Relaxed surfaces of GaS (R3m)

Miller indices refer to the conventional cell with roughly a = 3.6 Å, c = 22.9 Å. A slab's termination, or an adsorbate's site, needn't be the most stable one. Unless it was free, the lattice is the bulk crystal's, which may come from another functional.

A (0001) slab (4 Ga and 4 S atoms), relaxed in r2SCAN+rVV10 with the first 4 atoms held:
8
Lattice="3.5596 0 0 -1.7798 3.0827 0 0 0 26.103" pbc="T T F"
Ga 0 2.055 10.475
S 0 0 11.544
S 0 2.055 14.559
Ga 1.78 1.028 15.627
S 0 0 6.957
Ga 0 2.055 8.037
Ga 1.78 1.028 18.065
S 0 2.055 19.146

A (11-20) slab (14 Ga and 14 S atoms), relaxed in r2SCAN+rVV10:
28
Lattice="6.1654 0 0 2.0551 7.5893 0 0 0 24.6188" pbc="T T F"
S 4.054 3.489 6.813
S 6.157 6.518 6.794
Ga 5.923 0.018 7.264
Ga 5.904 2.45 7.274
Ga 3.133 2.411 8.617
Ga 5.206 7.553 8.611
S 1.095 3.546 8.733
S 3.15 6.457 8.709
Ga 6.221 2.419 10.532
S 4.147 3.446 10.497
S 6.212 6.53 10.498
Ga 2.117 7.562 10.527
Ga 3.145 2.404 12.309
S 1.083 3.491 12.309
S 3.144 6.492 12.309
Ga 5.207 7.573 12.309
Ga 6.221 2.419 14.087
S 4.147 3.446 14.122
S 6.212 6.53 14.121
Ga 2.117 7.562 14.092
S 1.095 3.546 15.886
S 3.15 6.457 15.91
Ga 3.133 2.411 16.001
Ga 5.206 7.553 16.007
Ga 5.904 2.45 17.345
Ga 5.923 0.018 17.355
S 4.054 3.489 17.806
S 6.157 6.518 17.825

A (0001) slab (6 Ga and 6 S atoms), relaxed in r2SCAN+rVV10 with the first 4 atoms held:
12
Lattice="3.5596 0 0 -1.7798 3.0827 0 0 0 33.6923" pbc="T T F"
S 0 2.055 14.559
Ga 1.78 1.028 15.627
Ga 1.78 1.028 18.065
S 0 2.055 19.133
S 0 0 6.761
Ga 0 2.055 7.843
Ga 0 2.055 10.279
S 0 0 11.361
S 1.78 1.028 22.331
Ga 0 0 23.413
Ga 0 0 25.849
S 1.78 1.028 26.932
